Relaxed surfaces of Hf2PtSnLi2IrAl (R3m)

Miller indices refer to the conventional cell with roughly a = 4.5 Å, c = 22.0 Å. A slab's termination, or an adsorbate's site, needn't be the most stable one. Unless it was free, the lattice is the bulk crystal's, which may come from another functional.

A (0001) slab (2 Al, 4 Hf, 2 Ir, 4 Li, 2 Pt and 2 Sn atoms), relaxed in r2SCAN with the first 6 atoms held:
16
Lattice="4.4974 0 0 -2.2487 3.8949 0 0 0 28.7757" pbc="T T F"
Al 0 2.597 12.075
Pt 0 0 12.991
Hf 2.249 1.298 13.924
Li 0 2.597 14.852
Sn 0 0 15.805
Ir 2.249 1.298 16.755
Li 0 0 7.408
Sn 2.249 1.298 8.562
Ir 0 2.597 9.453
Hf 0 0 10.286
Li 2.249 1.298 11.249
Hf 0 2.597 17.66
Li 0 0 18.523
Al 2.249 1.298 19.503
Pt 0 2.597 20.34
Hf 0 0 21.227

A (11-20) slab (5 Al, 10 Hf, 5 Ir, 10 Li, 5 Pt and 5 Sn atoms), relaxed in r2SCAN with the first 8 atoms held:
40
Lattice="7.7897 0 0 2.5966 7.3515 0 0 0 23.9948" pbc="T T F"
Hf 7.79 0.07 11.997
Li 5.193 0.972 11.997
Al 2.597 1.845 11.997
Pt 7.79 2.76 11.997
Hf 5.193 3.694 11.997
Li 2.597 4.621 11.997
Sn 7.79 5.574 11.997
Ir 5.193 6.524 11.997
Li 1.789 3.916 6.041
Li 4.492 0.61 6.169
Sn 7.755 5.541 7.346
Al 2.451 1.766 7.571
Hf 5.084 3.67 7.556
Hf 10.306 7.33 7.557
Pt 7.688 2.7 7.714
Ir 5.147 6.506 7.676
Hf 3.927 0.079 9.673
Hf 1.34 3.744 9.664
Li 6.52 4.633 9.732
Li 1.277 0.981 9.809
Al 6.454 1.827 9.753
Pt 3.914 2.773 9.79
Sn 3.868 5.554 9.778
Ir 9.112 6.548 9.763
Li 1.277 0.981 14.185
Al 6.454 1.827 14.242
Pt 3.914 2.773 14.205
Sn 3.868 5.554 14.217
Ir 9.112 6.548 14.231
Hf 3.927 0.079 14.322
Hf 1.34 3.744 14.331
Li 6.52 4.633 14.263
Pt 7.688 2.7 16.28
Ir 5.147 6.506 16.319
Al 2.451 1.766 16.424
Hf 5.084 3.67 16.439
Hf 10.306 7.33 16.437
Sn 7.755 5.541 16.649
Li 4.492 0.61 17.826
Li 1.789 3.916 17.954

A (01-12) slab (3 Al, 6 Hf, 3 Ir, 6 Li, 3 Pt and 3 Sn atoms), relaxed in r2SCAN with the first 8 atoms held:
24
Lattice="4.4974 0 0 0 7.7966 0 0 0 25.111" pbc="T T F"
Hf 2.249 1.321 11.173
Hf 0 5.268 11.19
Pt 0 0.009 12.086
Ir 2.249 3.99 12.115
Sn 0 2.662 13.023
Al 2.249 6.51 13.005
Li 2.249 1.331 13.93
Li 0 5.254 13.939
Hf 0 2.646 7.562
Hf 2.249 6.543 7.552
Pt 2.249 1.293 8.462
Ir 0 5.303 8.482
Al 0 0.022 9.221
Sn 2.249 3.954 9.279
Li 0 2.628 10.294
Li 2.249 6.554 10.292
Hf 0 0.043 14.902
Hf 2.249 3.955 14.885
Pt 2.249 6.489 15.727
Ir 0 2.733 15.807
Al 0 5.229 16.408
Sn 2.249 1.36 16.649
Li 2.249 3.95 17.681
Li 0 0.082 17.773

A (01-15) slab (4 Al, 8 Hf, 4 Ir, 8 Li, 4 Pt and 4 Sn atoms), relaxed in r2SCAN with the first 12 atoms held:
32
Lattice="4.4974 0 0 2.2487 9.8073 0 0 0 26.3024" pbc="T T F"
Sn 4.497 4.178 11.143
Li 2.249 2.605 11.486
Hf 4.497 1.05 11.845
Pt 4.497 9.299 12.201
Al 2.249 7.753 12.568
Li 4.497 6.239 12.963
Hf 2.249 4.704 13.339
Ir 4.497 3.172 13.719
Sn 2.249 1.6 14.063
Li 4.497 0.027 14.405
Hf 4.497 8.28 14.765
Pt 2.249 6.721 15.12
Li 4.497 5.497 7.14
Hf 4.497 0.068 7.615
Sn 2.249 6.711 8.08
Ir 4.497 8.463 8.102
Hf 2.249 3.723 8.966
Pt 4.497 2.085 9.338
Al 2.249 0.62 9.633
Li 2.249 8.764 10.095
Hf 4.497 7.216 10.362
Ir 2.249 5.729 10.842
Al 4.497 5.258 15.475
Li 2.249 3.74 15.756
Hf 4.498 2.115 16.266
Ir 2.249 0.661 16.649
Sn 2.249 8.81 17.058
Hf 2.249 5.805 17.613
Pt 4.498 4.236 17.796
Al 2.249 2.846 18.12
Li 4.497 8.364 18.493
Li 4.497 1.206 18.905
